Relaxed structures from a DFT study of these cases:
- MoOF4 adsorbed on a full inhibitor layer of aniline (bound by aniline + OH* → C6H6N* + H2O; 4.5 per nm²) on amorphous Al2O3 with 7.2 OH per nm²
- the reaction [C6H6N]* + MoOF4 → F* + [C6H6N]MoOF3 at a full inhibitor layer of aniline (bound by aniline + OH* → C6H6N* + H2O; 4.5 per nm²) on amorphous Al2O3 with 7.2 OH per nm²
- the reaction MoOF4 → MoOF3* + F* at a full inhibitor layer of aniline (bound by aniline + OH* → C6H6N* + H2O; 4.5 per nm²) on amorphous Al2O3 with 7.2 OH per nm²
- the reaction O-H* + MoOF4 → O-MoOF3* + HF at a full inhibitor layer of aniline (bound by aniline + OH* → C6H6N* + H2O; 4.5 per nm²) on amorphous Al2O3 with 7.2 OH per nm²
- MoOF4 adsorbed on a full inhibitor layer of aniline (bound by aniline + OH* → C6H6N* + H2O; 4.5 per nm²), less one molecule per cell, on amorphous Al2O3 with 7.2 OH per nm²
- the reaction [C6H6N]* + MoOF4 → F* + [C6H6N]MoOF3 at a full inhibitor layer of aniline (bound by aniline + OH* → C6H6N* + H2O; 4.5 per nm²), less one molecule per cell, on amorphous Al2O3 with 7.2 OH per nm²
- the reaction O-H* + MoOF4 → O-MoOF3* + HF at a full inhibitor layer of aniline (bound by aniline + OH* → C6H6N* + H2O; 4.5 per nm²), less one molecule per cell, on amorphous Al2O3 with 7.2 OH per nm²

They can include metastable forms and reference structures, such as a clean host or a free molecule. Learned potentials proposed many of the starting structures, and made any amorphous part.

A slab (Al36C24F4H34MoN4O58), relaxed in r2SCAN+rVV10 with the first 52 atoms held:
161
Lattice="10.3634 0 0 -0.0736 10.699 0 0 0 30" pbc="T T F"
H 0.559 4.656 6
H 9.607 0.713 6.199
H 5.632 10.403 6.731
O 0.467 5.129 6.829
O 9.748 10.666 6.761
H 9.216 6.821 7.071
O 5.081 10.394 7.52
H 5.85 3.325 7.611
H 1.074 0.032 7.696
O 8.667 6.339 7.703
O 9.895 2.857 7.856
O 7.309 9.059 7.923
O 7.394 1.112 8.008
O 5.21 2.731 8.013
O 2.407 3.369 8.13
Al 9.449 4.684 8.081
Al 1.776 5.05 8.104
O 2.843 6.349 8.106
Al 8.641 10.293 8.097
O 1.708 0.529 8.281
Al 1.059 2.227 8.485
Al 5.694 1.061 8.626
O 7.882 4.029 8.639
O 9.609 8.793 8.656
Al 8.473 2.212 8.85
Al 5.698 9.097 8.78
Al 8.071 7.672 8.858
O 3.776 9.044 9.201
Al 3.864 3.176 9.336
O 0.419 4.942 9.326
O 9.387 0.712 9.424
Al 3.141 7.388 9.432
O 4.031 1.361 9.509
O 6.329 7.542 9.528
Al 2.936 10.63 9.5
O 5.972 10.427 9.972
Al 6.879 4.149 10.114
O 0.801 2.328 10.245
O 5.134 4.168 10.174
Al 10.305 8.272 10.16
O 1.593 7.613 10.329
O 9.011 7.104 10.36
O 7.605 2.534 10.503
O 2.728 4.054 10.619
Al 0.226 0.58 10.739
O 4.096 6.629 10.674
Al 0.954 4.024 10.781
O 1.936 10.629 10.955
O 7.274 5.504 11.122
Al 5.875 6.843 11.183
O 9.971 9.604 11.252
Al 4.009 4.947 11.604
Al 5.871 10.106 11.64
Al 8.894 5.916 11.709
O 10.056 4.523 11.944
Al 8.008 1.813 12.091
Al 2.008 7.287 12.073
O 9.723 1.299 12.219
O 6.357 8.451 12.221
O 4.376 10.555 12.513
O 6.852 0.561 12.584
O 2.494 5.663 12.559
O 5.247 5.963 12.624
O 0.3 7.441 12.636
Al 2.539 10.405 12.678
O 4.501 3.584 12.784
Al 10.107 9.136 12.896
O 2.749 8.553 13.068
O 7.643 3.105 13.209
O 2.314 1.429 13.347
O 8.629 5.924 13.493
O 0.887 10.241 13.538
Al 0.349 1.213 13.744
Al 3.531 2.546 13.801
Al 6.028 3.408 13.765
Al 9.618 4.348 13.846
Al 7.095 8.489 13.908
O 8.832 8.615 13.928
Al 5.422 0.236 14.008
Al 2.252 5.412 14.287
Al 5.186 6.163 14.331
O 0.177 2.871 14.402
Al 9.938 6.999 14.359
O 5.103 1.917 14.489
O 0.553 5.48 14.509
H 1.641 3.363 14.836
O 2.595 3.727 14.783
O 6.669 10.006 14.812
O 6.018 4.716 14.95
O 3.519 6.569 14.857
O 6.495 7.172 14.886
Al 2.859 8.319 14.932
O 9.416 0.813 15.02
O 4.019 9.87 14.954
O 1.017 7.982 15.127
O 8.642 4.159 15.426
Al 7.6 5.635 15.511
H 6.77 2.013 15.841
Al 9.253 2.515 15.793
Al 8.021 10.662 15.807
O 8.968 6.815 15.867
H 4.242 9.892 15.895
H 0.875 7.94 16.082
H 1.904 1.473 16.171
H 8.74 7.634 16.352
N 7.479 1.666 16.486
N 2.894 8.546 16.861
H 5.486 3.351 17.027
H 3.169 5.88 17.033
H 5.859 9.028 17.031
N 8.491 9.421 17.098
H 2.704 9.509 17.134
H 3.978 0.754 17.295
C 1.965 1.481 17.255
F 7.173 5.717 17.291
N 10.133 2.504 17.43
H 9.46 9.463 17.403
C 6.986 2.009 17.784
C 3.117 1.052 17.887
C 5.932 2.916 17.915
C 2.651 6.333 17.867
C 2.482 7.738 17.893
C 0.877 1.989 18.009
C 6.269 9.078 18.034
H 9.536 2.915 18.143
C 7.658 9.188 18.2
F 9.47 6.825 18.418
H 8.411 0.814 18.849
C 7.568 1.483 18.936
H 2.338 4.471 18.862
C 2.211 5.548 18.916
C 1.879 8.302 19.046
H 4.365 8.932 18.989
C 5.432 9.014 19.138
H 1.748 9.38 19.092
C 5.471 3.28 19.173
O 8.601 4.255 19.219
Mo 8.079 5.827 19.163
C 3.224 1.042 19.278
H 4.668 4.002 19.256
C 1.001 1.968 19.423
C 8.171 9.106 19.506
H 9.247 9.135 19.648
H 4.138 0.707 19.749
F 6.321 6.096 19.712
C 2.146 1.496 20.035
H 0.174 2.347 20.014
C 1.615 6.12 20.038
C 1.465 7.506 20.094
C 7.085 1.829 20.189
C 6.04 2.735 20.318
C 5.946 9.018 20.428
C 7.324 9.033 20.601
F 8.681 6.376 20.846
H 1.262 5.498 20.852
H 0.994 7.959 20.959
H 7.545 1.395 21.069
H 2.21 1.496 21.118
H 5.676 3.022 21.297
H 5.283 8.955 21.281
H 7.752 8.973 21.595

A slab (Al36C24H34N4O57), relaxed in r2SCAN+rVV10 with the first 52 atoms held:
155
Lattice="10.3634 0 0 -0.0736 10.699 0 0 0 30" pbc="T T F"
H 0.559 4.656 6
H 9.607 0.713 6.199
H 5.632 10.403 6.731
O 0.467 5.129 6.829
O 9.748 10.666 6.761
H 9.216 6.821 7.071
O 5.081 10.394 7.52
H 5.85 3.325 7.611
H 1.074 0.032 7.696
O 8.667 6.339 7.703
O 9.895 2.857 7.856
O 7.309 9.059 7.923
O 7.394 1.112 8.008
O 5.21 2.731 8.013
O 2.407 3.369 8.13
Al 9.449 4.684 8.081
Al 1.776 5.05 8.104
O 2.843 6.349 8.106
Al 8.641 10.293 8.097
O 1.708 0.529 8.281
Al 1.059 2.227 8.485
Al 5.694 1.061 8.626
O 7.882 4.029 8.639
O 9.609 8.793 8.656
Al 8.473 2.212 8.85
Al 5.698 9.097 8.78
Al 8.071 7.672 8.858
O 3.776 9.044 9.201
Al 3.864 3.176 9.336
O 0.419 4.942 9.326
O 9.387 0.712 9.424
Al 3.141 7.388 9.432
O 4.031 1.361 9.509
O 6.329 7.542 9.528
Al 2.936 10.63 9.5
O 5.972 10.427 9.972
Al 6.879 4.149 10.114
O 0.801 2.328 10.245
O 5.134 4.168 10.174
Al 10.305 8.272 10.16
O 1.593 7.613 10.329
O 9.011 7.104 10.36
O 7.605 2.534 10.503
O 2.728 4.054 10.619
Al 0.226 0.58 10.739
O 4.096 6.629 10.674
Al 0.954 4.024 10.781
O 1.936 10.629 10.955
O 7.274 5.504 11.122
Al 5.875 6.843 11.183
O 9.971 9.604 11.252
Al 4.009 4.947 11.604
Al 5.861 10.11 11.638
Al 8.899 5.921 11.705
O 10.063 4.531 11.953
Al 8.002 1.805 12.088
Al 1.998 7.282 12.078
O 9.723 1.304 12.222
O 6.357 8.458 12.22
O 4.372 10.562 12.509
O 6.859 0.544 12.581
O 2.49 5.661 12.565
O 5.244 5.959 12.617
O 0.28 7.414 12.641
Al 2.536 10.404 12.678
O 4.48 3.581 12.781
Al 10.103 9.12 12.897
O 2.729 8.555 13.067
O 7.603 3.11 13.168
O 2.312 1.418 13.347
O 8.622 5.897 13.507
O 0.876 10.232 13.539
Al 6.003 3.383 13.745
Al 0.343 1.201 13.757
Al 3.519 2.54 13.808
Al 9.699 4.312 13.833
Al 7.094 8.542 13.906
O 8.837 8.57 13.938
Al 5.416 0.233 14.019
Al 2.262 5.422 14.3
Al 5.161 6.186 14.317
O 0.224 2.861 14.407
Al 9.951 7.009 14.419
O 5.098 1.918 14.485
O 0.558 5.488 14.519
O 2.619 3.743 14.791
O 6.52 7.163 14.815
O 6.687 10.037 14.828
H 1.678 3.368 14.885
O 6.035 4.732 14.905
O 3.516 6.589 14.852
Al 2.853 8.348 14.949
O 4.068 9.851 14.93
O 9.405 0.831 15.025
Al 7.663 5.617 15.114
O 0.994 7.983 15.147
O 8.647 4.134 15.355
Al 9.292 2.525 15.838
Al 8.09 0.008 15.856
H 6.782 2.084 15.916
O 8.892 6.722 15.92
H 4.296 9.789 15.875
H 1.901 1.514 16.031
H 0.895 8.029 16.109
H 8.595 7.56 16.325
N 7.5 1.71 16.534
N 2.916 8.619 16.827
H 4.085 0.921 16.964
C 2.047 1.551 17.106
H 5.776 3.638 17.139
H 3.257 5.964 17.064
N 8.489 9.422 17.069
H 2.727 9.583 17.095
H 9.466 9.353 17.334
N 10.198 2.527 17.432
C 3.276 1.182 17.639
H 5.916 9.988 17.561
C 2.651 6.406 17.843
C 2.433 7.798 17.84
C 1.007 2.026 17.932
C 7.116 2.115 17.85
C 6.217 3.172 18.015
C 7.664 8.816 18.033
H 9.635 2.896 18.191
C 6.317 9.177 18.164
H 2.335 4.533 18.822
H 9.2 7.503 18.774
H 8.359 0.685 18.865
C 2.153 5.602 18.858
C 8.161 7.804 18.867
C 1.713 8.34 18.924
C 3.504 1.184 19.01
C 7.666 1.509 18.981
H 1.556 9.416 18.965
C 5.498 8.549 19.091
H 4.463 8.854 19.178
C 1.247 1.995 19.324
C 5.88 3.622 19.284
H 4.47 0.906 19.411
H 5.179 4.442 19.388
C 2.461 1.577 19.845
C 7.336 7.178 19.789
C 1.443 6.153 19.92
C 1.243 7.53 19.949
C 5.998 7.541 19.907
H 0.458 2.33 19.99
C 7.323 1.965 20.248
C 6.436 3.023 20.409
H 7.745 6.391 20.413
H 5.352 7.051 20.625
H 1.064 5.523 20.715
H 0.701 7.983 20.772
H 2.603 1.577 20.92
H 7.752 1.477 21.116
H 6.171 3.371 21.4

A slab (Al36C24F4H34MoN4O58), relaxed in r2SCAN+rVV10 with the first 52 atoms held:
161
Lattice="10.3634 0 0 -0.0736 10.699 0 0 0 30" pbc="T T F"
H 0.559 4.656 6
H 9.607 0.713 6.199
H 5.632 10.403 6.731
O 0.467 5.129 6.829
O 9.748 10.666 6.761
H 9.216 6.821 7.071
O 5.081 10.394 7.52
H 5.85 3.325 7.611
H 1.074 0.032 7.696
O 8.667 6.339 7.703
O 9.895 2.857 7.856
O 7.309 9.059 7.923
O 7.394 1.112 8.008
O 5.21 2.731 8.013
O 2.407 3.369 8.13
Al 9.449 4.684 8.081
Al 1.776 5.05 8.104
O 2.843 6.349 8.106
Al 8.641 10.293 8.097
O 1.708 0.529 8.281
Al 1.059 2.227 8.485
Al 5.694 1.061 8.626
O 7.882 4.029 8.639
O 9.609 8.793 8.656
Al 8.473 2.212 8.85
Al 5.698 9.097 8.78
Al 8.071 7.672 8.858
O 3.776 9.044 9.201
Al 3.864 3.176 9.336
O 0.419 4.942 9.326
O 9.387 0.712 9.424
Al 3.141 7.388 9.432
O 4.031 1.361 9.509
O 6.329 7.542 9.528
Al 2.936 10.63 9.5
O 5.972 10.427 9.972
Al 6.879 4.149 10.114
O 0.801 2.328 10.245
O 5.134 4.168 10.174
Al 10.305 8.272 10.16
O 1.593 7.613 10.329
O 9.011 7.104 10.36
O 7.605 2.534 10.503
O 2.728 4.054 10.619
Al 0.226 0.58 10.739
O 4.096 6.629 10.674
Al 0.954 4.024 10.781
O 1.936 10.629 10.955
O 7.274 5.504 11.122
Al 5.875 6.843 11.183
O 9.971 9.604 11.252
Al 4.009 4.947 11.604
Al 5.878 10.113 11.636
Al 8.891 5.92 11.723
O 10.052 4.526 11.949
Al 8.017 1.814 12.095
Al 2.007 7.286 12.078
O 9.733 1.315 12.202
O 6.376 8.456 12.212
O 4.378 10.552 12.486
O 6.868 0.552 12.589
O 2.502 5.664 12.558
O 5.246 5.965 12.614
O 0.286 7.434 12.642
Al 2.539 10.396 12.684
O 4.498 3.573 12.76
Al 10.1 9.134 12.904
O 2.732 8.552 13.075
O 7.661 3.114 13.214
O 2.312 1.428 13.32
O 8.618 5.904 13.535
O 0.872 10.242 13.552
Al 0.346 1.221 13.729
Al 6.023 3.386 13.726
Al 3.53 2.539 13.789
Al 9.655 4.319 13.847
Al 7.102 8.501 13.889
Al 5.389 0.223 14.006
O 8.847 8.583 13.975
Al 2.28 5.411 14.291
Al 5.176 6.169 14.316
O 0.206 2.859 14.428
Al 9.989 6.991 14.382
O 5.112 1.914 14.46
O 0.577 5.468 14.46
O 2.636 3.733 14.785
O 6.516 7.166 14.838
O 6.648 9.992 14.824
O 9.315 0.843 14.909
H 1.702 3.364 14.905
O 6.026 4.71 14.883
O 3.53 6.573 14.854
O 4.004 9.913 14.906
Al 2.867 8.328 14.974
O 1.04 7.954 15.18
Al 7.584 5.631 15.347
O 8.706 4.165 15.468
Al 8.017 0.074 15.758
Al 9.299 2.489 15.836
H 6.753 2.087 15.878
O 9.033 6.727 15.919
H 4.198 9.884 15.861
H 1.974 1.331 15.965
H 0.903 7.9 16.15
N 7.445 1.704 16.52
H 8.872 8.6 16.458
N 3.073 8.612 16.844
H 4.228 0.991 16.894
C 2.13 1.414 17.037
H 5.695 3.641 17.031
N 8.706 9.48 16.974
F 7.305 5.729 17.118
H 3.418 5.935 17.096
H 2.832 9.566 17.107
O 0.533 5.074 17.243
H 6.214 8.515 17.24
H 9.644 9.816 17.206
N 10.17 2.092 17.402
C 3.397 1.185 17.565
Mo 9.464 5.837 17.594
F 0.088 7.526 17.705
C 7.002 2.131 17.821
C 1.058 1.784 17.872
C 6.111 3.195 17.927
C 3.078 6.44 17.99
C 2.886 7.831 17.978
H 9.603 2.411 18.181
C 6.73 8.651 18.185
C 8.034 9.119 18.226
F 8.8 4.261 18.351
H 8.211 0.746 18.927
C 3.636 1.238 18.931
C 7.522 1.572 18.985
H 2.916 4.614 19.09
C 2.814 5.693 19.134
C 5.807 3.734 19.168
H 5.155 4.596 19.223
C 2.482 8.439 19.184
H 2.344 9.517 19.205
H 4.625 1.052 19.325
C 1.318 1.829 19.26
F 9.202 6.381 19.352
H 5.085 7.943 19.362
C 6.099 8.321 19.381
C 8.724 9.251 19.421
H 9.761 9.575 19.42
C 2.573 1.555 19.773
H 0.507 2.114 19.924
C 7.192 2.095 20.228
C 6.349 3.193 20.326
C 2.398 6.304 20.308
C 2.248 7.691 20.322
C 6.768 8.477 20.588
C 8.079 8.939 20.607
H 2.732 1.606 20.845
H 7.616 1.642 21.117
H 2.184 5.714 21.191
H 1.928 8.192 21.23
H 6.118 3.627 21.291
H 6.268 8.223 21.514
H 8.613 9.033 21.545

A slab (Al36C24F3H33MoN4O58), relaxed in r2SCAN+rVV10 with the first 52 atoms held:
159
Lattice="10.3634 0 0 -0.0736 10.699 0 0 0 30" pbc="T T F"
H 0.559 4.656 6
H 9.607 0.713 6.199
H 5.632 10.403 6.731
O 0.467 5.129 6.829
O 9.748 10.666 6.761
H 9.216 6.821 7.071
O 5.081 10.394 7.52
H 5.85 3.325 7.611
H 1.074 0.032 7.696
O 8.667 6.339 7.703
O 9.895 2.857 7.856
O 7.309 9.059 7.923
O 7.394 1.112 8.008
O 5.21 2.731 8.013
O 2.407 3.369 8.13
Al 9.449 4.684 8.081
Al 1.776 5.05 8.104
O 2.843 6.349 8.106
Al 8.641 10.293 8.097
O 1.708 0.529 8.281
Al 1.059 2.227 8.485
Al 5.694 1.061 8.626
O 7.882 4.029 8.639
O 9.609 8.793 8.656
Al 8.473 2.212 8.85
Al 5.698 9.097 8.78
Al 8.071 7.672 8.858
O 3.776 9.044 9.201
Al 3.864 3.176 9.336
O 0.419 4.942 9.326
O 9.387 0.712 9.424
Al 3.141 7.388 9.432
O 4.031 1.361 9.509
O 6.329 7.542 9.528
Al 2.936 10.63 9.5
O 5.972 10.427 9.972
Al 6.879 4.149 10.114
O 0.801 2.328 10.245
O 5.134 4.168 10.174
Al 10.305 8.272 10.16
O 1.593 7.613 10.329
O 9.011 7.104 10.36
O 7.605 2.534 10.503
O 2.728 4.054 10.619
Al 0.226 0.58 10.739
O 4.096 6.629 10.674
Al 0.954 4.024 10.781
O 1.936 10.629 10.955
O 7.274 5.504 11.122
Al 5.875 6.843 11.183
O 9.971 9.604 11.252
Al 4.009 4.947 11.604
Al 5.878 10.117 11.641
Al 8.894 5.928 11.708
O 10.01 4.492 11.902
Al 8.029 1.816 12.094
Al 2.001 7.271 12.068
O 9.73 1.287 12.227
O 6.371 8.459 12.223
O 4.377 10.558 12.498
O 6.848 0.594 12.573
O 2.519 5.662 12.565
O 5.241 5.967 12.62
O 0.271 7.398 12.597
Al 2.54 10.387 12.681
O 4.529 3.556 12.75
Al 10.1 9.094 12.897
O 2.731 8.541 13.061
O 7.727 3.098 13.29
O 2.302 1.409 13.365
O 8.576 5.869 13.497
O 0.878 10.203 13.547
Al 0.34 1.17 13.766
Al 3.541 2.527 13.77
Al 6.042 3.377 13.75
Al 9.582 4.281 13.768
Al 7.102 8.488 13.916
Al 5.413 0.217 14.019
O 8.846 8.524 13.952
O 0.536 5.405 14.331
Al 2.246 5.424 14.299
Al 5.156 6.165 14.322
O 0.096 2.823 14.408
Al 9.929 6.93 14.354
O 5.115 1.911 14.475
O 2.629 3.73 14.746
O 6.687 10.002 14.789
H 1.707 3.373 14.887
O 6.018 4.706 14.893
O 3.51 6.58 14.883
O 6.491 7.162 14.87
Al 2.834 8.339 14.944
O 4.032 9.888 14.907
O 9.417 0.741 15.062
O 1.016 7.862 15.107
Al 7.521 5.686 15.442
O 8.718 4.195 15.543
Al 9.176 2.427 15.759
H 6.67 1.928 15.882
O 9.091 6.567 15.915
H 4.164 9.865 15.876
Al 8.005 10.599 15.87
H 0.862 7.933 16.061
H 1.67 1.805 16.18
N 7.439 1.628 16.48
N 2.826 8.793 16.798
O 0.918 5.044 16.889
H 2.511 9.75 16.945
H 5.645 3.492 17.111
H 3.801 1.132 17.226
Mo 9.659 5.238 17.245
F 7.31 5.523 17.168
H 5.834 9.274 17.247
N 8.489 9.446 17.163
C 1.796 1.901 17.252
H 3.439 6.233 17.304
H 9.459 9.186 17.291
N 9.914 2.859 17.436
C 2.984 1.492 17.843
C 7.045 2.022 17.811
C 0.752 2.414 18.027
C 6.107 3.037 17.98
C 2.536 8.075 17.957
H 9.186 2.778 18.148
C 2.914 6.732 18.108
F 9.995 6.804 18.21
C 6.322 9.095 18.202
C 7.721 9.08 18.266
H 8.385 0.673 18.822
C 7.658 1.467 18.937
F 9.079 4.709 18.953
C 1.898 8.703 19.044
H 1.605 9.746 18.953
C 3.14 1.547 19.223
C 5.814 3.517 19.248
C 2.657 6.053 19.291
H 4.475 8.879 19.261
C 5.554 8.854 19.333
C 0.917 2.472 19.416
H 5.122 4.345 19.353
H 2.935 5.007 19.369
C 8.321 8.767 19.495
H 9.402 8.732 19.556
H 4.065 1.216 19.677
C 2.095 2.031 20.002
H 0.113 2.873 20.023
C 7.337 1.933 20.206
C 1.672 8.022 20.229
C 6.425 2.969 20.367
C 2.042 6.687 20.363
C 6.159 8.558 20.548
C 7.548 8.504 20.614
H 7.814 1.48 21.066
H 2.2 2.073 21.08
H 1.189 8.537 21.052
H 1.847 6.151 21.283
H 6.201 3.354 21.354
H 5.554 8.355 21.423
H 8.038 8.258 21.549

A slab (Al36C24F4H34MoN4O58), relaxed in r2SCAN+rVV10 with the first 52 atoms held:
161
Lattice="10.3634 0 0 -0.0736 10.699 0 0 0 30" pbc="T T F"
H 0.559 4.656 6
H 9.607 0.713 6.199
H 5.632 10.403 6.731
O 0.467 5.129 6.829
O 9.748 10.666 6.761
H 9.216 6.821 7.071
O 5.081 10.394 7.52
H 5.85 3.325 7.611
H 1.074 0.032 7.696
O 8.667 6.339 7.703
O 9.895 2.857 7.856
O 7.309 9.059 7.923
O 7.394 1.112 8.008
O 5.21 2.731 8.013
O 2.407 3.369 8.13
Al 9.449 4.684 8.081
Al 1.776 5.05 8.104
O 2.843 6.349 8.106
Al 8.641 10.293 8.097
O 1.708 0.529 8.281
Al 1.059 2.227 8.485
Al 5.694 1.061 8.626
O 7.882 4.029 8.639
O 9.609 8.793 8.656
Al 8.473 2.212 8.85
Al 5.698 9.097 8.78
Al 8.071 7.672 8.858
O 3.776 9.044 9.201
Al 3.864 3.176 9.336
O 0.419 4.942 9.326
O 9.387 0.712 9.424
Al 3.141 7.388 9.432
O 4.031 1.361 9.509
O 6.329 7.542 9.528
Al 2.936 10.63 9.5
O 5.972 10.427 9.972
Al 6.879 4.149 10.114
O 0.801 2.328 10.245
O 5.134 4.168 10.174
Al 10.305 8.272 10.16
O 1.593 7.613 10.329
O 9.011 7.104 10.36
O 7.605 2.534 10.503
O 2.728 4.054 10.619
Al 0.226 0.58 10.739
O 4.096 6.629 10.674
Al 0.954 4.024 10.781
O 1.936 10.629 10.955
O 7.274 5.504 11.122
Al 5.875 6.843 11.183
O 9.971 9.604 11.252
Al 4.009 4.947 11.604
Al 5.892 10.099 11.64
Al 8.877 5.952 11.722
O 10.07 4.605 11.927
Al 8.015 1.806 12.088
Al 2.007 7.27 12.085
O 9.718 1.264 12.201
O 6.399 8.455 12.245
O 4.406 10.559 12.495
O 6.889 0.526 12.595
O 2.493 5.64 12.586
O 5.251 5.968 12.613
O 0.309 7.457 12.681
Al 2.578 10.399 12.669
O 4.427 3.605 12.813
Al 10.117 9.155 12.902
O 2.779 8.541 13.046
O 7.581 3.096 13.159
O 2.348 1.426 13.349
O 8.659 5.971 13.544
O 0.926 10.24 13.511
Al 0.433 1.245 13.68
Al 5.989 3.392 13.714
Al 9.756 4.411 13.79
Al 3.514 2.553 13.874
Al 7.13 8.546 13.94
Al 5.454 0.25 14.013
O 8.882 8.634 14.016
O 0.209 2.918 14.15
Al 2.314 5.385 14.33
Al 5.214 6.175 14.319
Al 9.997 7.054 14.445
O 5.114 1.925 14.475
O 0.619 5.542 14.573
O 3.558 6.585 14.842
O 6.069 4.717 14.861
O 6.55 7.176 14.868
Al 2.927 8.338 14.899
O 4.069 9.912 14.901
O 6.75 10.076 14.867
O 9.596 0.874 15.04
O 2.756 3.758 14.987
O 1.063 8.036 15.193
O 8.79 4.191 15.333
Al 7.666 5.582 15.303
H 2.036 3.416 15.6
Al 9.546 2.614 15.726
Al 8.193 0.135 15.778
H 7.105 2.315 15.794
H 4.184 9.862 15.874
O 8.966 6.815 16.024
H 1.017 7.92 16.152
H 8.613 7.678 16.303
N 7.731 1.879 16.47
N 3.093 8.591 16.798
H 1.598 0.442 16.893
H 5.142 2.292 16.92
N 0.628 2.915 16.906
F 7.143 5.246 17.097
H 5 6.817 17.122
H 2.426 9.298 17.091
H 0.494 3.879 17.201
N 8.68 9.838 17.229
H 9.688 9.842 17.36
H 6.058 9.926 17.561
C 7.119 2.102 17.74
C 3.088 7.557 17.735
C 5.734 2.279 17.829
C 4.164 6.662 17.791
C 1.576 0.888 17.887
C 1.086 2.199 18.014
F 7.075 7.447 18.151
F 9.427 4.788 18.265
C 8.031 9.812 18.439
C 6.617 9.877 18.49
C 2.033 7.366 18.642
H 1.171 8.028 18.613
H 5.027 4.95 18.732
C 4.189 5.634 18.716
Mo 8.071 5.988 18.683
H 8.961 2.006 18.848
C 7.884 2.118 18.907
H 2.394 9.902 18.89
C 2.057 0.198 18.996
C 5.121 2.417 19.064
H 4.044 2.534 19.114
C 1.103 2.771 19.299
H 0.745 3.784 19.418
F 9.366 7.105 19.383
C 3.151 5.472 19.63
C 2.072 6.346 19.585
H 9.822 9.723 19.638
C 8.738 9.714 19.657
H 4.867 9.828 19.7
C 5.95 9.793 19.691
O 7.278 5.372 19.992
C 7.263 2.265 20.14
C 5.883 2.405 20.227
C 2.045 0.772 20.261
H 1.246 6.238 20.279
C 1.564 2.068 20.4
H 3.185 4.671 20.357
C 6.662 9.642 20.88
C 8.056 9.617 20.853
H 7.869 2.265 21.038
H 2.423 0.221 21.114
H 5.405 2.513 21.194
H 1.553 2.544 21.375
H 8.614 9.525 21.778
H 6.134 9.558 21.822
